Relaxed crystal structures

TmPtP (P-6m2), relaxed in r2SCAN:
{"group": "P-6m2", "cell": {"a": 4.079, "c": 3.82}, "sites": [["Tm", "1a", 0, 0, 0], ["Pt", "1d", "1/3", "2/3", 0.5], ["P", "1f", "2/3", "1/3", 0.5]]}

TmP5 (P21/m), relaxed in r2SCAN:
{"group": "P2_1/m", "cell": {"a": 4.925, "b": 9.331, "c": 5.312, "beta": 102.43}, "sites": [["Tm", "2e", -0.0012, 0.25, 0.6526], ["P", "2e", 0.7246, 0.25, 0.1086], ["P", "4f", 0.3842, 0.0928, 0.0439], ["P", "4f", 0.2852, 0.0284, 0.4041]]}

TmPt5 (F-43m), relaxed in r2SCAN:
{"group": "F-43m", "cell": {"a": 7.437}, "sites": [["Tm", "4a", 0, 0, 0], ["Pt", "4c", 0.25, 0.25, 0.25], ["Pt", "16e", 0.6244, 0.6244, 0.6244]]}

TmPt4Ag (F-43m), relaxed in r2SCAN:
{"group": "F-43m", "cell": {"a": 7.49}, "sites": [["Tm", "4a", 0, 0, 0], ["Ag", "4c", 0.25, 0.25, 0.25], ["Pt", "16e", 0.6246, 0.6246, 0.6246]]}

KTmPt4 (F-43m), relaxed in r2SCAN:
{"group": "F-43m", "cell": {"a": 7.654}, "sites": [["Tm", "4a", 0, 0, 0], ["K", "4c", 0.25, 0.25, 0.25], ["Pt", "16e", 0.6251, 0.6251, 0.6251]]}

NaTmPt4 (F-43m), relaxed in r2SCAN:
{"group": "F-43m", "cell": {"a": 7.536}, "sites": [["Tm", "4a", 0, 0, 0], ["Na", "4c", 0.25, 0.25, 0.25], ["Pt", "16e", 0.6247, 0.6247, 0.6247]]}

TmPt4Tl (F-43m), relaxed in r2SCAN:
{"group": "F-43m", "cell": {"a": 7.595}, "sites": [["Tm", "4a", 0, 0, 0], ["Tl", "4c", 0.25, 0.25, 0.25], ["Pt", "16e", 0.6248, 0.6248, 0.6248]]}

TmPt4Hg (F-43m), relaxed in r2SCAN:
{"group": "F-43m", "cell": {"a": 7.543}, "sites": [["Tm", "4a", 0, 0, 0], ["Hg", "4c", 0.25, 0.25, 0.25], ["Pt", "16e", 0.6246, 0.6246, 0.6246]]}

TmPt3Ag2 (R3m), relaxed in r2SCAN:
{"group": "R3m", "cell": {"a": 5.34, "c": 13.034}, "sites": [["Tm", "3a", 0, 0, 0], ["Ag", "3a", 0, 0, 0.2465], ["Ag", "3a", 0, 0, 0.619], ["Pt", "9b", 0.4995, 0.5005, 0.1195]]}

TmPt2Sn (P63/mmc), relaxed in r2SCAN:
{"group": "P6_3/mmc", "cell": {"a": 4.502, "c": 8.974}, "sites": [["Sn", "2a", 0, 0, 0], ["Tm", "2c", "1/3", "2/3", 0.25], ["Pt", "4f", "1/3", "2/3", 0.5904]]}

TmPt4Hg (F-43m), relaxed in PBEsol:
{"group": "F-43m", "cell": {"a": 7.492}, "sites": [["Tm", "4a", 0, 0, 0], ["Hg", "4c", 0.25, 0.25, 0.25], ["Pt", "16e", 0.6246, 0.6246, 0.6246]]}
